Relaxed surfaces of Pd4Sn (I4/m)

Miller indices refer to the conventional cell with roughly a = 6.3 Å, c = 4.0 Å. A slab's termination, or an adsorbate's site, needn't be the most stable one. Unless it was free, the lattice is the bulk crystal's, which may come from another functional.

A (121) slab (16 Pd and 4 Sn atoms), relaxed in r2SCAN:
20
Lattice="4.8517 0 0 -2.3099 7.0686 0 0 0 21.1827" pbc="T T F"
Pd 1.6 2.719 7.137
Sn 4.005 1.297 7.187
Pd -0.796 4.122 7.18
Pd 1.648 5.529 7.163
Pd -0.757 6.962 7.166
Sn 0.842 4.187 9.428
Pd -1.552 5.608 9.435
Pd 0.887 7.008 9.446
Pd 0.805 1.356 9.462
Pd 3.227 2.772 9.452
Pd 2.472 1.417 11.731
Pd 0.042 2.833 11.721
Pd 2.503 4.249 11.737
Pd 0.089 5.65 11.748
Sn 0.005 0.001 11.755
Pd 1.644 0.067 14.002
Pd 4.099 1.469 14.046
Sn 1.694 2.891 13.996
Pd -0.706 4.295 14.017
Pd 1.741 5.728 14.02

A (121) slab with H added as an adsorbate (1 H, 32 Pd and 8 Sn atoms), relaxed in r2SCAN with the first 20 atoms held:
41
Lattice="2.5419 7.0686 0 -9.7035 0 0 0 0 21.1827" pbc="T T F"
Sn -5.699 1.297 5.937
Sn -0.847 1.297 5.937
Pd -8.104 2.719 5.887
Pd -3.252 2.719 5.887
Pd -5.648 4.122 5.93
Pd -0.796 4.122 5.93
Pd -3.203 5.529 5.913
Pd 1.648 5.529 5.913
Pd -5.608 6.962 5.916
Pd -0.757 6.962 5.916
Pd -8.898 1.356 8.212
Pd -4.046 1.356 8.212
Pd -6.477 2.772 8.202
Pd -1.625 2.772 8.202
Sn -4.01 4.187 8.178
Sn 0.842 4.187 8.178
Pd -6.404 5.608 8.185
Pd -1.552 5.608 8.185
Pd -3.965 7.008 8.196
Pd 0.887 7.008 8.196
Sn -4.858 0.006 10.503
Sn -0.007 0.005 10.501
Pd -7.242 1.421 10.484
Pd -2.393 1.428 10.487
Pd -4.818 2.838 10.469
Pd 0.031 2.837 10.485
Pd -7.213 4.251 10.484
Pd -2.363 4.256 10.481
Pd 0.077 5.648 10.497
Pd -4.768 5.658 10.504
Sn -3.171 2.884 12.747
Pd -8.072 0.062 12.752
Pd -3.193 0.07 12.763
Pd -5.614 1.466 12.792
Pd -0.755 1.458 12.787
Sn -8.006 2.881 12.754
Pd -5.565 4.293 12.765
Pd -0.713 4.276 12.802
Pd -3.132 5.709 12.804
Pd 1.755 5.714 12.766
H -1.487 5.764 13.579

A (121) slab with H added as an adsorbate (1 H, 32 Pd and 8 Sn atoms), relaxed in r2SCAN with the first 20 atoms held:
41
Lattice="2.5419 7.0686 0 -9.7035 0 0 0 0 21.1827" pbc="T T F"
Sn -5.699 1.297 5.937
Sn -0.847 1.297 5.937
Pd -8.104 2.719 5.887
Pd -3.252 2.719 5.887
Pd -5.648 4.122 5.93
Pd -0.796 4.122 5.93
Pd -3.203 5.529 5.913
Pd 1.648 5.529 5.913
Pd -5.608 6.962 5.916
Pd -0.757 6.962 5.916
Pd -8.898 1.356 8.212
Pd -4.046 1.356 8.212
Pd -6.477 2.772 8.202
Pd -1.625 2.772 8.202
Sn -4.01 4.187 8.178
Sn 0.842 4.187 8.178
Pd -6.404 5.608 8.185
Pd -1.552 5.608 8.185
Pd -3.965 7.008 8.196
Pd 0.887 7.008 8.196
Sn -4.864 0.01 10.505
Sn -0.007 0.012 10.509
Pd -7.243 1.425 10.482
Pd -2.389 1.427 10.491
Pd -4.822 2.842 10.473
Pd 0.027 2.835 10.478
Pd -7.222 4.255 10.485
Pd -2.366 4.256 10.485
Pd -4.781 5.66 10.503
Pd 0.075 5.657 10.493
Pd -3.247 0.074 12.746
Sn -8.025 2.897 12.75
Pd -8.083 0.082 12.799
Pd -5.623 1.471 12.794
Sn -3.176 2.901 12.753
Pd -5.575 4.292 12.762
Pd -0.723 4.309 12.756
Pd -3.13 5.731 12.768
Pd 1.711 5.736 12.798
Pd -0.772 1.483 12.859
H -7.132 7.046 13.671

A (121) slab with H added as an adsorbate (1 H, 32 Pd and 8 Sn atoms), relaxed in r2SCAN with the first 20 atoms held:
41
Lattice="2.5419 7.0686 0 -9.7035 0 0 0 0 21.1827" pbc="T T F"
Sn -5.699 1.297 5.937
Sn -0.847 1.297 5.937
Pd -8.104 2.719 5.887
Pd -3.252 2.719 5.887
Pd -5.648 4.122 5.93
Pd -0.796 4.122 5.93
Pd -3.203 5.529 5.913
Pd 1.648 5.529 5.913
Pd -5.608 6.962 5.916
Pd -0.757 6.962 5.916
Pd -8.898 1.356 8.212
Pd -4.046 1.356 8.212
Pd -6.477 2.772 8.202
Pd -1.625 2.772 8.202
Sn -4.01 4.187 8.178
Sn 0.842 4.187 8.178
Pd -6.404 5.608 8.185
Pd -1.552 5.608 8.185
Pd -3.965 7.008 8.196
Pd 0.887 7.008 8.196
Sn -4.861 0.001 10.495
Sn -0.011 0.014 10.5
Pd -7.244 1.428 10.479
Pd -2.404 1.435 10.491
Pd -4.818 2.84 10.476
Pd 0.037 2.839 10.472
Pd -7.207 4.262 10.49
Pd -2.355 4.252 10.497
Pd -4.772 5.656 10.495
Pd 0.085 5.664 10.503
Pd -8.072 0.064 12.742
Pd -3.216 0.099 12.792
Pd -5.608 1.469 12.788
Pd -0.752 1.48 12.779
Sn -8.008 2.886 12.752
Sn -3.163 2.91 12.766
Pd -5.559 4.304 12.774
Pd -0.699 4.303 12.807
Pd -3.127 5.729 12.762
Pd 1.751 5.711 12.833
H 0.088 5.736 13.582

A (121) slab with S added as an adsorbate (32 Pd, 1 S and 8 Sn atoms), relaxed in r2SCAN with the first 20 atoms held:
41
Lattice="2.5419 7.0686 0 -9.7035 0 0 0 0 21.1827" pbc="T T F"
Sn -5.699 1.297 5.937
Sn -0.847 1.297 5.937
Pd -8.104 2.719 5.887
Pd -3.252 2.719 5.887
Pd -5.648 4.122 5.93
Pd -0.796 4.122 5.93
Pd -3.203 5.529 5.913
Pd 1.648 5.529 5.913
Pd -5.608 6.962 5.916
Pd -0.757 6.962 5.916
Pd -8.898 1.356 8.212
Pd -4.046 1.356 8.212
Pd -6.477 2.772 8.202
Pd -1.625 2.772 8.202
Sn -4.01 4.187 8.178
Sn 0.842 4.187 8.178
Pd -6.404 5.608 8.185
Pd -1.552 5.608 8.185
Pd -3.965 7.008 8.196
Pd 0.887 7.008 8.196
Sn -4.855 0.003 10.496
Pd -7.248 1.416 10.483
Pd -2.39 1.432 10.483
Pd -4.823 2.838 10.462
Pd 0.035 2.848 10.489
Pd -7.21 4.252 10.48
Pd -2.353 4.261 10.488
Pd -4.753 5.654 10.517
Pd 0.074 5.656 10.513
Sn 2.533 7.067 10.509
Sn -3.185 2.875 12.714
Pd -8.071 0.039 12.759
Pd -3.137 0.136 12.786
Pd -5.613 1.429 12.799
Pd -0.709 1.46 12.776
Sn -7.98 2.866 12.751
Pd -0.682 4.237 12.847
Pd -5.572 4.267 12.768
Pd -3.152 5.677 12.834
Pd 1.766 5.701 12.789
S -1.432 5.81 14.366

A (121) slab with S added as an adsorbate (32 Pd, 1 S and 8 Sn atoms), relaxed in r2SCAN with the first 20 atoms held:
41
Lattice="2.5419 7.0686 0 -9.7035 0 0 0 0 21.1827" pbc="T T F"
Sn -5.699 1.297 5.937
Sn -0.847 1.297 5.937
Pd -8.104 2.719 5.887
Pd -3.252 2.719 5.887
Pd -5.648 4.122 5.93
Pd -0.796 4.122 5.93
Pd -3.203 5.529 5.913
Pd 1.648 5.529 5.913
Pd -5.608 6.962 5.916
Pd -0.757 6.962 5.916
Pd -8.898 1.356 8.212
Pd -4.046 1.356 8.212
Pd -6.477 2.772 8.202
Pd -1.625 2.772 8.202
Sn -4.01 4.187 8.178
Sn 0.842 4.187 8.178
Pd -6.404 5.608 8.185
Pd -1.552 5.608 8.185
Pd -3.965 7.008 8.196
Pd 0.887 7.008 8.196
Sn -0.008 0.001 10.503
Pd -7.239 1.411 10.471
Pd -2.418 1.44 10.478
Pd -4.816 2.836 10.471
Pd 0.037 2.845 10.477
Pd -2.34 4.24 10.491
Pd -7.185 4.265 10.504
Pd -4.746 5.647 10.486
Pd 0.101 5.658 10.51
Sn -2.305 7.061 10.489
Pd -8.049 0.023 12.74
Sn -7.972 2.831 12.727
Pd -3.183 0.16 12.785
Pd -0.713 1.436 12.757
Pd -5.607 1.465 12.789
Sn -3.14 2.923 12.76
Pd -5.508 4.287 12.763
Pd -3.091 5.727 12.771
Pd -0.683 4.242 12.868
Pd 1.782 5.62 12.905
S 0.029 5.808 14.41

A (121) slab with S added as an adsorbate (32 Pd, 1 S and 8 Sn atoms), relaxed in r2SCAN with the first 20 atoms held:
41
Lattice="2.5419 7.0686 0 -9.7035 0 0 0 0 21.1827" pbc="T T F"
Sn -5.699 1.297 5.937
Sn -0.847 1.297 5.937
Pd -8.104 2.719 5.887
Pd -3.252 2.719 5.887
Pd -5.648 4.122 5.93
Pd -0.796 4.122 5.93
Pd -3.203 5.529 5.913
Pd 1.648 5.529 5.913
Pd -5.608 6.962 5.916
Pd -0.757 6.962 5.916
Pd -8.898 1.356 8.212
Pd -4.046 1.356 8.212
Pd -6.477 2.772 8.202
Pd -1.625 2.772 8.202
Sn -4.01 4.187 8.178
Sn 0.842 4.187 8.178
Pd -6.404 5.608 8.185
Pd -1.552 5.608 8.185
Pd -3.965 7.008 8.196
Pd 0.887 7.008 8.196
Sn -4.864 0.004 10.502
Sn -0.007 0.006 10.491
Pd -7.244 1.41 10.482
Pd -2.382 1.423 10.505
Pd -4.827 2.84 10.472
Pd 0.023 2.815 10.498
Pd -7.223 4.259 10.474
Pd -2.375 4.252 10.482
Pd 0.077 5.64 10.495
Pd -4.791 5.662 10.512
Sn -8.023 2.906 12.725
Pd -8.065 0.126 12.831
Pd -3.27 0.059 12.756
Pd -5.61 1.489 12.788
Sn -3.196 2.904 12.759
Pd -5.578 4.298 12.781
Pd -0.776 4.284 12.755
Pd -3.139 5.74 12.77
Pd 1.652 5.668 12.792
Pd -0.805 1.484 12.946
S -7.156 6.935 14.433

A (121) slab (32 Pd and 8 Sn atoms), relaxed in HSE06+D4 with the first 20 atoms held:
40
Lattice="2.5419 7.0686 0 -9.7035 0 0 0 0 21.1827" pbc="T T F"
Sn -5.699 1.297 5.937
Sn -0.847 1.297 5.937
Pd -8.104 2.719 5.887
Pd -3.252 2.719 5.887
Pd -5.648 4.122 5.93
Pd -0.796 4.122 5.93
Pd -3.203 5.529 5.913
Pd 1.648 5.529 5.913
Pd -5.608 6.962 5.916
Pd -0.757 6.962 5.916
Pd -8.898 1.356 8.212
Pd -4.046 1.356 8.212
Pd -6.477 2.772 8.202
Pd -1.625 2.772 8.202
Sn -4.01 4.187 8.178
Sn 0.842 4.187 8.178
Pd -6.404 5.608 8.185
Pd -1.552 5.608 8.185
Pd -3.965 7.008 8.196
Pd 0.887 7.008 8.196
Pd -7.262 1.417 10.444
Pd -2.41 1.417 10.444
Pd -4.845 2.837 10.429
Pd 0.007 2.837 10.429
Pd -7.242 4.276 10.432
Pd -2.39 4.276 10.432
Sn -4.883 0.009 10.455
Sn -0.031 0.009 10.455
Pd -4.8 5.667 10.462
Pd 0.052 5.667 10.462
Sn -8.059 2.907 12.607
Sn -3.207 2.907 12.607
Pd -8.126 0.102 12.689
Pd -3.274 0.102 12.689
Pd -5.656 1.493 12.739
Pd -0.805 1.493 12.739
Pd -5.612 4.295 12.708
Pd -0.76 4.295 12.708
Pd -3.158 5.726 12.707
Pd 1.694 5.726 12.707

A (121) slab with H added as an adsorbate (1 H, 32 Pd and 8 Sn atoms), relaxed in HSE06+D4 with the first 20 atoms held:
41
Lattice="2.5419 7.0686 0 -9.7035 0 0 0 0 21.1827" pbc="T T F"
Sn -5.699 1.297 5.937
Sn -0.847 1.297 5.937
Pd -8.104 2.719 5.887
Pd -3.252 2.719 5.887
Pd -5.648 4.122 5.93
Pd -0.796 4.122 5.93
Pd -3.203 5.529 5.913
Pd 1.648 5.529 5.913
Pd -5.608 6.962 5.916
Pd -0.757 6.962 5.916
Pd -8.898 1.356 8.212
Pd -4.046 1.356 8.212
Pd -6.477 2.772 8.202
Pd -1.625 2.772 8.202
Sn -4.01 4.187 8.178
Sn 0.842 4.187 8.178
Pd -6.404 5.608 8.185
Pd -1.552 5.608 8.185
Pd -3.965 7.008 8.196
Pd 0.887 7.008 8.196
Pd -7.265 1.415 10.45
Pd -4.852 2.842 10.433
Pd -0.002 2.834 10.446
Pd -7.248 4.272 10.437
Pd -2.403 4.279 10.43
Sn -4.886 0.011 10.459
Sn -0.037 0.006 10.47
Pd -2.417 1.425 10.451
Pd -4.807 5.672 10.472
Pd 0.047 5.657 10.465
Sn -8.06 2.886 12.612
Sn -3.228 2.901 12.613
Pd -8.141 0.089 12.71
Pd -3.266 0.082 12.707
Pd -0.824 1.469 12.749
Pd -5.626 4.289 12.719
Pd -0.782 4.268 12.738
Pd -3.187 5.709 12.747
Pd 1.691 5.702 12.727
Pd -5.662 1.481 12.755
H -1.54 5.747 13.458

A (121) slab with S added as an adsorbate (32 Pd, 1 S and 8 Sn atoms), relaxed in HSE06+D4 with the first 20 atoms held:
41
Lattice="2.5419 7.0686 0 -9.7035 0 0 0 0 21.1827" pbc="T T F"
Sn -5.699 1.297 5.937
Sn -0.847 1.297 5.937
Pd -8.104 2.719 5.887
Pd -3.252 2.719 5.887
Pd -5.648 4.122 5.93
Pd -0.796 4.122 5.93
Pd -3.203 5.529 5.913
Pd 1.648 5.529 5.913
Pd -5.608 6.962 5.916
Pd -0.757 6.962 5.916
Pd -8.898 1.356 8.212
Pd -4.046 1.356 8.212
Pd -6.477 2.772 8.202
Pd -1.625 2.772 8.202
Sn -4.01 4.187 8.178
Sn 0.842 4.187 8.178
Pd -6.404 5.608 8.185
Pd -1.552 5.608 8.185
Pd -3.965 7.008 8.196
Pd 0.887 7.008 8.196
Pd -7.258 1.394 10.446
Pd -2.399 1.418 10.439
Pd -4.839 2.827 10.425
Pd 0.018 2.83 10.449
Pd -7.226 4.251 10.433
Pd -2.376 4.265 10.436
Sn -2.333 7.063 10.447
Pd -4.775 5.649 10.479
Pd 0.067 5.646 10.467
Sn 2.513 7.055 10.476
Sn -8.006 2.848 12.627
Sn -3.216 2.859 12.596
Pd -8.11 0.038 12.702
Pd -3.19 0.124 12.688
Pd -0.75 1.449 12.724
Pd -5.607 4.245 12.711
Pd 1.719 5.659 12.744
Pd -5.638 1.418 12.759
Pd -0.725 4.218 12.773
Pd -3.169 5.644 12.767
S -1.442 5.798 14.247
